Relaxed crystal structures

B2CS (P-4m2), relaxed in r2SCAN:
{"group": "P-4m2", "cell": {"a": 2.9, "c": 4.187}, "sites": [["C", "1a", 0, 0, 0], ["S", "1c", 0.5, 0.5, 0.5], ["B", "2g", 0, 0.5, 0.1988]]}

B2CS (Pna21), relaxed in r2SCAN:
{"group": "Pna2_1", "cell": {"a": 5.016, "b": 5.844, "c": 4.834}, "sites": [["S", "4a", 0.0867, 0.6253, 0.989], ["C", "4a", 0.0741, 0.1257, -0.0124], ["B", "4a", 0.0591, 0.0931, 0.3293], ["B", "4a", 0.1146, 0.6585, 0.3946]]}

B2CSe (I-42d), relaxed in r2SCAN:
{"group": "I-42d", "cell": {"a": 4.321, "c": 8.439}, "sites": [["B", "8d", 0.1644, 0.25, 0.125], ["C", "4a", 0, 0, 0], ["Se", "4b", 0, 0, 0.5]]}

Si3B2C4S (I-4m2), relaxed in r2SCAN:
{"group": "I-4m2", "cell": {"a": 3.008, "c": 21.547}, "sites": [["S", "2a", 0, 0, 0], ["B", "4f", 0, 0.5, 0.0585], ["C", "4e", 0, 0, 0.5953], ["Si", "4f", 0, 0.5, 0.6477], ["C", "4e", 0, 0, 0.1987], ["Si", "2c", 0, 0.5, 0.25]]}

B2CS (R3m), relaxed in r2SCAN:
{"group": "R3m", "cell": {"a": 2.86, "c": 18.244}, "sites": [["S", "3a", 0, 0, 0], ["B", "3a", 0, 0, 0.1851], ["C", "3a", 0, 0, 0.5271], ["B", "3a", 0, 0, 0.6167]]}

SiC (Fm-3m), relaxed in r2SCAN:
{"group": "Fm-3m", "cell": {"a": 4.027}, "sites": [["Si", "4a", 0, 0, 0], ["C", "4b", 0.5, 0.5, 0.5]]}
